Relaxed structures from a DFT study of Sn on Si's site at the antiphase boundary on (110) in SiC (F-43m)

They can include metastable forms and reference structures, such as a clean host or a free molecule. Learned potentials proposed many of the starting structures, and made any amorphous part.

A guest at one site (C176Si175Sn), relaxed in r2SCAN:
352
Lattice="6.1609 -8.7129 0 6.1609 8.7129 0 0 0 34.0665" pbc="T T T"
Si 7.702 -6.331 0.643
Si 4.622 -6.33 0.664
C 6.163 -5.242 0.668
Si 1.541 -1.976 0.66
Si 4.623 -1.977 0.661
Si 7.702 -1.974 0.667
Si 10.781 -1.977 0.661
C 3.082 -0.888 0.663
C 6.162 -0.884 0.673
C 9.242 -0.884 0.673
Si 4.62 2.382 0.664
Si 7.702 2.382 0.664
C 3.08 3.471 0.668
C 6.161 3.47 0.67
C 9.243 3.47 0.67
C 6.161 7.825 0.663
Si 6.162 -8.506 2.201
Si 3.083 -4.152 2.213
Si 6.164 -4.154 2.216
Si 9.239 -4.154 2.216
C 4.627 -3.069 2.191
C 7.702 -3.062 2.202
Si 3.081 0.207 2.201
Si 6.161 0.209 2.216
Si 9.242 0.209 2.216
C 1.541 1.296 2.16
C 4.62 1.297 2.2
C 7.702 1.297 2.2
C 10.783 1.297 2.2
Si 6.16 4.561 2.213
C 4.616 5.643 2.191
C 7.702 5.646 2.193
Si 4.623 -6.327 3.736
Si 7.702 -6.341 3.695
Si 1.541 -1.975 3.72
Si 4.622 -1.974 3.714
Si 7.702 -1.97 3.736
Si 10.781 -1.974 3.714
C 3.093 -0.903 3.739
Si 4.62 2.386 3.736
Si 7.702 2.385 3.735
C 6.15 7.81 3.739
C 6.163 -5.241 3.778
C 6.161 -0.883 3.769
C 9.242 -0.883 3.769
C 3.08 3.472 3.778
C 6.162 3.472 3.77
C 9.242 3.472 3.77
C 1.541 1.167 5.081
C 4.606 -3.04 5.234
C 4.636 5.673 5.234
C 7.701 5.658 5.244
Si 6.151 -8.532 5.287
Si 3.076 -4.138 5.32
Si 6.138 -4.114 5.324
Si 9.265 -4.114 5.324
C 7.701 -3.059 5.255
Si 3.092 0.181 5.287
Si 6.16 0.213 5.324
Si 9.244 0.213 5.324
C 4.616 1.298 5.255
C 7.702 1.294 5.251
C 10.787 1.298 5.255
Si 6.166 4.574 5.32
Sn 7.701 -6.371 6.801
Si 4.586 -6.32 6.781
Si 1.541 -1.984 6.776
Si 4.618 -1.979 6.773
Si 7.701 -1.976 6.778
Si 10.785 -1.98 6.773
Si 4.655 2.393 6.781
Si 7.701 2.376 6.777
C 6.014 -5.121 6.924
C 3.078 -0.889 6.909
C 6.159 -0.886 6.909
C 9.244 -0.886 6.908
C 6.186 3.473 6.906
C 9.216 3.473 6.906
C 3.227 3.592 6.924
C 6.164 7.823 6.909
C 6.143 -4.519 8.423
C 3.096 -0.23 8.415
C 6.159 -0.201 8.398
C 9.242 -0.201 8.398
C 3.099 4.193 8.423
C 6.163 4.158 8.397
C 9.24 4.158 8.397
C 6.144 8.483 8.415
Si 4.609 -3.444 8.541
Si 7.701 -3.445 8.538
Si 4.619 0.894 8.528
Si 7.701 0.893 8.526
Si 10.782 0.894 8.528
Si 4.632 5.269 8.541
Si 7.701 5.251 8.528
Si 1.54 0.797 8.642
Si 6.155 -5.651 9.987
Si 3.087 -1.314 9.998
Si 6.158 -1.297 9.985
Si 9.243 -1.297 9.985
Si 3.085 3.061 9.987
Si 6.161 3.057 9.979
Si 9.24 3.057 9.978
Si 6.153 7.399 9.998
C 4.619 -2.38 10.072
C 7.701 -2.374 10.064
C 1.54 1.974 10.086
C 4.62 1.974 10.055
C 7.701 1.974 10.053
C 10.781 1.974 10.055
C 4.621 6.333 10.072
C 7.7 6.327 10.06
C 6.162 -4.561 11.541
C 3.078 -0.202 11.541
C 6.16 -0.201 11.536
C 9.242 -0.201 11.536
C 3.078 4.152 11.541
C 6.159 4.15 11.535
C 9.242 4.15 11.534
C 6.162 8.511 11.541
Si 4.621 -3.476 11.577
Si 7.7 -3.471 11.574
Si 1.54 0.885 11.596
Si 4.62 0.885 11.572
Si 7.701 0.885 11.569
Si 10.782 0.885 11.572
Si 4.619 5.237 11.577
Si 7.7 5.236 11.572
Si 6.161 -5.653 13.093
C 4.62 -2.385 13.107
C 7.7 -2.383 13.105
Si 3.08 -1.298 13.091
Si 6.16 -1.295 13.088
Si 9.241 -1.295 13.088
C 1.54 1.974 13.12
C 4.619 1.973 13.105
C 7.7 1.972 13.103
C 10.782 1.973 13.105
Si 3.079 3.06 13.093
Si 6.16 3.059 13.088
Si 9.241 3.059 13.087
C 4.62 6.328 13.107
C 7.7 6.327 13.104
Si 6.16 7.415 13.091
C 6.16 -4.561 14.634
Si 4.62 -3.472 14.64
Si 7.7 -3.471 14.64
C 3.08 -0.206 14.634
C 6.16 -0.205 14.631
C 9.241 -0.205 14.631
Si 1.54 0.883 14.647
Si 4.62 0.884 14.639
Si 7.7 0.884 14.637
Si 10.781 0.884 14.639
C 3.08 4.152 14.634
C 6.16 4.151 14.631
C 9.241 4.151 14.631
Si 4.62 5.241 14.64
Si 7.7 5.24 14.638
C 6.16 8.507 14.634
Si 6.16 -5.652 16.177
C 4.62 -2.384 16.176
C 7.7 -2.383 16.175
Si 3.08 -1.296 16.176
Si 6.16 -1.295 16.175
Si 9.241 -1.295 16.175
C 1.539 1.973 16.179
C 4.62 1.973 16.174
C 7.7 1.972 16.173
C 10.781 1.973 16.174
Si 3.08 3.061 16.177
Si 6.16 3.061 16.174
Si 9.241 3.061 16.174
C 4.62 6.329 16.176
C 7.7 6.328 16.175
Si 6.16 7.417 16.176
C 6.16 -4.561 17.719
Si 4.62 -3.473 17.712
Si 7.7 -3.472 17.711
C 3.08 -0.205 17.718
C 6.16 -0.205 17.717
C 9.241 -0.205 17.717
Si 1.539 0.884 17.714
Si 4.62 0.884 17.711
Si 7.7 0.884 17.71
Si 10.781 0.884 17.711
C 3.08 4.152 17.718
C 6.16 4.151 17.717
C 9.241 4.151 17.717
Si 4.62 5.24 17.711
Si 7.7 5.24 17.711
C 6.16 8.507 17.718
C 4.62 -2.384 19.244
C 7.7 -2.384 19.244
C 1.54 1.972 19.245
C 4.62 1.972 19.244
C 7.7 1.972 19.243
C 10.781 1.972 19.244
C 4.62 6.328 19.244
C 7.7 6.328 19.244
Si 6.16 -5.653 19.261
Si 3.08 -1.297 19.261
Si 6.16 -1.297 19.26
Si 9.241 -1.297 19.26
Si 3.08 3.06 19.261
Si 6.16 3.059 19.26
Si 9.241 3.059 19.26
Si 6.16 7.416 19.261
C 6.16 -4.56 20.812
Si 4.62 -3.474 20.776
Si 7.7 -3.473 20.776
C 3.08 -0.204 20.812
C 6.16 -0.204 20.811
C 9.241 -0.204 20.811
Si 1.54 0.883 20.777
Si 4.62 0.883 20.776
Si 7.701 0.883 20.775
Si 10.781 0.883 20.776
C 3.08 4.153 20.812
C 6.16 4.152 20.811
C 9.241 4.152 20.811
Si 4.62 5.239 20.776
Si 7.7 5.239 20.776
C 6.16 8.509 20.812
C 4.62 -2.382 22.288
C 7.701 -2.382 22.288
C 1.54 1.974 22.288
C 4.62 1.974 22.288
C 7.701 1.974 22.287
C 10.781 1.974 22.288
C 4.62 6.331 22.288
C 7.701 6.331 22.287
Si 6.16 -5.657 22.362
Si 3.08 -1.301 22.362
Si 6.16 -1.301 22.362
Si 9.241 -1.301 22.362
Si 3.08 3.056 22.362
Si 6.16 3.056 22.362
Si 9.241 3.056 22.362
Si 6.16 7.412 22.362
Si 4.62 -3.464 23.811
Si 7.701 -3.464 23.811
Si 1.54 0.892 23.811
Si 4.62 0.892 23.811
Si 7.701 0.892 23.811
Si 10.781 0.892 23.811
Si 4.62 5.249 23.811
Si 7.701 5.248 23.811
C 6.161 -4.558 23.941
C 3.08 -0.201 23.941
C 6.161 -0.201 23.941
C 9.241 -0.201 23.941
C 3.08 4.155 23.941
C 6.161 4.155 23.941
C 9.241 4.155 23.941
C 6.161 8.512 23.941
C 6.161 -5.246 25.426
C 3.081 -0.889 25.425
C 6.161 -0.889 25.426
C 9.242 -0.889 25.426
C 3.081 3.467 25.426
C 6.161 3.467 25.426
C 9.242 3.467 25.426
C 6.161 7.823 25.425
Si 4.621 -6.339 25.556
Si 7.701 -6.339 25.555
Si 1.54 -1.983 25.556
Si 4.621 -1.983 25.556
Si 7.701 -1.983 25.556
Si 10.782 -1.983 25.556
Si 4.621 2.374 25.556
Si 7.701 2.374 25.556
Si 6.161 -8.503 27.004
Si 3.081 -4.146 27.005
Si 6.161 -4.146 27.005
Si 9.242 -4.146 27.005
Si 3.081 0.21 27.004
Si 6.161 0.21 27.005
Si 9.242 0.21 27.005
Si 6.161 4.566 27.005
C 4.621 -3.065 27.079
C 7.702 -3.065 27.079
C 1.541 1.292 27.077
C 4.621 1.292 27.079
C 7.702 1.292 27.079
C 10.782 1.292 27.079
C 4.621 5.648 27.079
C 7.702 5.648 27.079
Si 4.621 -6.33 28.592
Si 7.702 -6.33 28.589
C 6.162 -5.243 28.555
Si 1.541 -1.974 28.591
Si 4.621 -1.973 28.591
Si 7.702 -1.973 28.592
Si 10.782 -1.973 28.591
C 3.081 -0.887 28.554
C 6.161 -0.887 28.556
C 9.242 -0.887 28.556
Si 4.621 2.383 28.592
Si 7.702 2.383 28.592
C 3.081 3.47 28.555
C 6.161 3.47 28.555
C 9.242 3.47 28.555
C 6.162 7.826 28.554
Si 6.162 -8.507 30.105
Si 3.081 -4.151 30.107
Si 6.162 -4.15 30.107
Si 9.242 -4.15 30.107
C 4.622 -3.063 30.122
C 7.702 -3.062 30.124
Si 3.081 0.206 30.105
Si 6.161 0.206 30.108
Si 9.242 0.206 30.108
C 1.541 1.294 30.118
C 4.621 1.294 30.123
C 7.702 1.294 30.124
C 10.783 1.294 30.123
Si 6.162 4.562 30.107
C 7.702 5.649 30.122
C 4.621 5.65 30.122
Si 7.702 -6.331 31.65
C 6.162 -5.241 31.649
C 3.081 -0.886 31.646
C 3.081 3.472 31.649
C 6.162 3.471 31.65
C 9.242 3.471 31.65
C 6.161 7.827 31.646
Si 4.622 -6.331 31.657
Si 1.541 -1.975 31.655
Si 4.622 -1.975 31.655
Si 7.702 -1.974 31.658
Si 10.782 -1.975 31.655
C 6.162 -0.885 31.651
C 9.242 -0.885 31.651
Si 4.621 2.382 31.657
Si 7.702 2.382 31.658
Si 6.162 -8.509 33.188
Si 3.082 -4.152 33.193
Si 6.162 -4.151 33.193
Si 9.242 -4.151 33.193
C 4.622 -3.063 33.19
C 7.702 -3.062 33.195
Si 3.081 0.204 33.188
Si 6.161 0.205 33.195
Si 9.242 0.205 33.195
C 1.541 1.292 33.179
C 4.621 1.293 33.193
C 7.702 1.293 33.194
C 10.783 1.293 33.193
Si 6.161 4.561 33.193
C 4.621 5.65 33.19
C 7.702 5.649 33.191

A guest at one site (C176Si175Sn), relaxed in r2SCAN:
352
Lattice="6.1609 -8.7129 0 6.1609 8.7129 0 0 0 34.0665" pbc="T T T"
Si 1.541 -1.97 0.649
Si 10.783 -1.97 0.649
C 6.162 7.833 0.629
Si 4.623 -6.329 0.657
Si 7.701 -6.329 0.657
C 6.162 -5.237 0.668
Si 4.622 -1.969 0.663
Si 7.702 -1.969 0.663
C 3.081 -0.879 0.668
C 6.162 -0.879 0.671
C 9.242 -0.879 0.668
Si 4.621 2.384 0.661
Si 7.703 2.384 0.661
C 3.078 3.47 0.662
C 6.162 3.472 0.665
C 9.246 3.47 0.662
Si 6.162 -8.508 2.164
Si 3.08 -4.145 2.197
Si 6.162 -4.145 2.213
Si 9.244 -4.145 2.197
C 4.622 -3.057 2.197
C 7.702 -3.057 2.197
Si 3.082 0.212 2.215
Si 6.162 0.211 2.218
Si 9.242 0.212 2.215
C 1.541 1.301 2.197
C 4.622 1.301 2.201
C 7.702 1.301 2.201
C 10.783 1.301 2.197
Si 6.162 4.565 2.204
C 4.613 5.641 2.171
C 7.711 5.641 2.171
C 6.162 7.731 3.6
Si 4.595 -6.294 3.717
Si 7.729 -6.294 3.717
Si 1.553 -1.994 3.7
Si 4.622 -1.97 3.734
Si 7.702 -1.971 3.734
Si 10.771 -1.994 3.7
Si 4.628 2.395 3.733
Si 7.696 2.395 3.733
C 6.162 -5.238 3.769
C 3.081 -0.881 3.769
C 6.162 -0.883 3.772
C 9.243 -0.881 3.769
C 3.1 3.502 3.755
C 6.162 3.485 3.767
C 9.224 3.502 3.755
C 1.697 1.407 5.247
C 10.626 1.407 5.247
Si 3.075 -4.134 5.328
Si 6.162 -4.143 5.325
Si 9.248 -4.134 5.328
C 4.621 -3.06 5.252
C 7.703 -3.06 5.252
Si 3.122 0.227 5.323
Si 6.162 0.216 5.326
Si 9.201 0.227 5.323
C 4.647 1.305 5.251
C 7.677 1.305 5.251
Si 6.162 4.576 5.326
C 4.628 5.666 5.252
C 7.695 5.666 5.252
Sn 6.161 -8.532 5.357
Si 4.593 -6.311 6.795
Si 7.73 -6.311 6.795
Si 1.576 -2.023 6.819
Si 4.621 -1.983 6.781
Si 7.702 -1.983 6.781
Si 10.747 -2.023 6.819
Si 4.627 2.38 6.783
Si 7.696 2.38 6.783
C 6.161 -5.246 6.907
C 3.082 -0.88 6.907
C 6.161 -0.89 6.911
C 9.241 -0.88 6.907
C 3.093 3.488 6.933
C 6.161 3.476 6.913
C 9.23 3.488 6.933
C 6.161 7.672 7.111
C 6.161 -4.559 8.4
C 3.081 -0.202 8.401
C 6.161 -0.202 8.4
C 9.24 -0.202 8.401
C 3.074 4.145 8.428
C 9.248 4.145 8.428
C 6.161 4.162 8.401
Si 4.619 -3.466 8.536
Si 7.702 -3.466 8.536
Si 1.537 0.887 8.541
Si 4.621 0.892 8.53
Si 7.701 0.892 8.53
Si 10.784 0.887 8.541
C 6.161 8.493 8.475
Si 4.602 5.231 8.555
Si 7.72 5.231 8.555
Si 6.16 -5.661 9.985
Si 3.08 -1.303 9.985
Si 6.16 -1.301 9.983
Si 9.241 -1.303 9.985
Si 3.075 3.046 9.993
Si 9.246 3.046 9.993
Si 6.16 3.054 9.983
Si 6.16 7.407 10.032
C 4.621 -2.384 10.059
C 7.699 -2.384 10.059
C 1.536 1.967 10.065
C 4.621 1.97 10.058
C 7.7 1.97 10.058
C 10.784 1.967 10.065
C 4.62 6.328 10.07
C 7.701 6.328 10.07
C 6.16 -4.563 11.536
C 3.08 -0.207 11.537
C 6.16 -0.207 11.536
C 9.24 -0.207 11.537
C 3.078 4.148 11.541
C 6.16 4.148 11.538
C 9.242 4.148 11.541
Si 4.62 -3.476 11.572
Si 7.7 -3.476 11.572
Si 1.538 0.878 11.58
Si 4.621 0.88 11.572
Si 7.7 0.88 11.572
Si 10.782 0.878 11.58
Si 4.619 5.234 11.579
Si 7.702 5.234 11.579
C 6.16 8.504 11.567
Si 6.16 -5.656 13.089
C 4.62 -2.388 13.105
C 7.7 -2.388 13.105
Si 3.08 -1.3 13.089
Si 6.16 -1.3 13.088
Si 9.24 -1.3 13.089
C 1.539 1.97 13.109
C 4.62 1.969 13.105
C 7.701 1.969 13.105
C 10.781 1.97 13.109
Si 3.079 3.056 13.092
Si 6.16 3.056 13.089
Si 9.241 3.056 13.092
C 4.619 6.324 13.111
C 7.701 6.324 13.111
Si 6.16 7.411 13.105
C 6.16 -4.564 14.632
Si 4.62 -3.475 14.639
Si 7.7 -3.475 14.639
C 3.079 -0.208 14.632
C 6.16 -0.208 14.631
C 9.24 -0.208 14.632
Si 1.539 0.881 14.642
Si 4.62 0.881 14.638
Si 7.7 0.881 14.638
Si 10.781 0.881 14.642
C 3.079 4.148 14.634
C 6.16 4.148 14.632
C 9.241 4.148 14.634
Si 4.619 5.236 14.642
Si 7.701 5.236 14.642
C 6.16 8.505 14.642
Si 6.16 -5.654 16.175
C 4.62 -2.386 16.174
C 7.7 -2.386 16.174
Si 3.079 -1.298 16.175
Si 6.16 -1.298 16.174
Si 9.24 -1.298 16.175
C 1.539 1.97 16.176
C 4.619 1.97 16.174
C 7.7 1.97 16.174
C 10.78 1.97 16.176
Si 3.079 3.058 16.176
Si 6.16 3.058 16.175
Si 9.24 3.058 16.176
C 4.62 6.326 16.177
C 7.7 6.326 16.177
Si 6.16 7.414 16.181
C 6.16 -4.563 17.717
Si 4.619 -3.474 17.71
Si 7.7 -3.474 17.71
C 3.079 -0.207 17.717
C 6.16 -0.207 17.717
C 9.24 -0.207 17.717
Si 1.539 0.882 17.712
Si 4.619 0.882 17.71
Si 7.7 0.882 17.71
Si 10.78 0.882 17.712
C 3.079 4.149 17.718
C 6.16 4.149 17.718
C 9.24 4.149 17.718
Si 4.619 5.238 17.712
Si 7.7 5.238 17.712
C 6.16 8.506 17.721
C 4.619 -2.386 19.243
C 7.7 -2.386 19.243
C 1.539 1.971 19.244
C 4.619 1.971 19.243
C 7.7 1.971 19.243
C 10.78 1.971 19.244
C 4.619 6.327 19.244
C 7.7 6.327 19.244
Si 6.16 -5.654 19.26
Si 3.079 -1.298 19.26
Si 6.16 -1.298 19.259
Si 9.24 -1.298 19.26
Si 3.079 3.058 19.26
Si 6.16 3.058 19.26
Si 9.24 3.058 19.26
Si 6.16 7.414 19.262
C 6.16 -4.561 20.81
Si 4.619 -3.474 20.775
Si 7.7 -3.474 20.775
C 3.079 -0.205 20.81
C 6.16 -0.205 20.81
C 9.24 -0.205 20.81
Si 1.539 0.882 20.775
Si 4.619 0.882 20.775
Si 7.7 0.882 20.775
Si 10.78 0.882 20.775
C 3.079 4.152 20.811
C 6.16 4.152 20.81
C 9.24 4.152 20.811
Si 4.619 5.238 20.775
Si 7.7 5.238 20.775
C 6.16 8.508 20.811
C 4.62 -2.382 22.286
C 7.7 -2.382 22.286
C 1.539 1.974 22.286
C 4.62 1.974 22.286
C 7.7 1.974 22.286
C 10.781 1.974 22.286
C 4.62 6.331 22.286
C 7.7 6.331 22.286
Si 6.16 -5.657 22.361
Si 3.079 -1.301 22.361
Si 6.16 -1.301 22.361
Si 9.24 -1.301 22.361
Si 3.079 3.055 22.361
Si 6.16 3.055 22.361
Si 9.24 3.055 22.361
Si 6.16 7.412 22.361
Si 4.62 -3.464 23.809
Si 7.7 -3.464 23.809
Si 1.539 0.893 23.809
Si 4.62 0.892 23.809
Si 7.7 0.892 23.809
Si 10.781 0.893 23.809
Si 4.62 5.249 23.809
Si 7.7 5.249 23.809
C 6.16 -4.557 23.939
C 3.08 -0.201 23.939
C 6.16 -0.201 23.939
C 9.241 -0.201 23.939
C 3.08 4.156 23.939
C 6.16 4.155 23.939
C 9.241 4.156 23.939
C 6.16 8.512 23.938
C 6.161 -5.244 25.424
C 3.08 -0.888 25.424
C 6.161 -0.888 25.424
C 9.241 -0.888 25.424
C 3.08 3.468 25.424
C 6.161 3.468 25.424
C 9.241 3.468 25.424
C 6.161 7.825 25.423
Si 4.621 -6.338 25.554
Si 7.701 -6.338 25.554
Si 1.54 -1.982 25.553
Si 4.62 -1.982 25.554
Si 7.701 -1.982 25.554
Si 10.781 -1.982 25.553
Si 4.62 2.375 25.554
Si 7.701 2.375 25.554
Si 6.161 -8.501 27
Si 3.081 -4.145 27.002
Si 6.161 -4.144 27.003
Si 9.241 -4.145 27.002
Si 3.08 0.212 27.003
Si 6.161 0.212 27.003
Si 9.242 0.212 27.003
Si 6.161 4.568 27.002
C 4.621 -3.063 27.077
C 7.701 -3.063 27.077
C 1.54 1.293 27.076
C 4.621 1.293 27.077
C 7.701 1.293 27.077
C 10.782 1.293 27.076
C 4.621 5.649 27.076
C 7.701 5.649 27.076
C 6.161 7.828 28.548
Si 4.621 -6.327 28.588
Si 7.701 -6.327 28.588
C 6.161 -5.24 28.553
Si 1.54 -1.971 28.587
Si 4.621 -1.971 28.59
Si 7.701 -1.971 28.59
Si 10.782 -1.971 28.587
C 3.081 -0.884 28.553
C 6.161 -0.884 28.554
C 9.242 -0.884 28.553
Si 4.621 2.385 28.589
Si 7.702 2.385 28.589
C 3.081 3.472 28.552
C 6.161 3.471 28.552
C 9.242 3.472 28.552
Si 6.161 -8.504 30.096
Si 3.081 -4.148 30.103
Si 6.161 -4.147 30.105
Si 9.242 -4.148 30.103
C 4.621 -3.06 30.122
C 7.702 -3.06 30.122
Si 3.081 0.209 30.104
Si 6.161 0.209 30.105
Si 9.242 0.209 30.104
C 1.541 1.297 30.119
C 4.621 1.296 30.121
C 7.702 1.296 30.121
C 10.782 1.297 30.119
Si 6.161 4.565 30.103
C 4.621 5.652 30.117
C 7.702 5.652 30.117
C 6.162 -5.237 31.647
Si 1.541 -1.972 31.648
Si 10.782 -1.972 31.648
C 3.081 -0.882 31.647
C 6.162 -0.882 31.649
C 9.242 -0.882 31.647
C 3.081 3.474 31.645
C 6.162 3.473 31.646
C 9.242 3.474 31.645
C 6.162 7.829 31.632
Si 4.621 -6.327 31.652
Si 7.702 -6.327 31.652
Si 4.621 -1.971 31.655
Si 7.702 -1.971 31.655
Si 4.621 2.385 31.654
Si 7.702 2.385 31.654
Si 6.162 -8.505 33.168
Si 3.082 -4.149 33.187
Si 6.162 -4.147 33.191
Si 9.241 -4.149 33.187
C 4.621 -3.058 33.192
C 7.702 -3.058 33.192
Si 3.081 0.209 33.19
Si 6.162 0.209 33.192
Si 9.243 0.209 33.19
C 1.54 1.297 33.186
C 4.621 1.296 33.191
C 7.702 1.296 33.191
C 10.783 1.297 33.186
Si 6.162 4.564 33.188
C 4.621 5.651 33.184
C 7.703 5.651 33.184
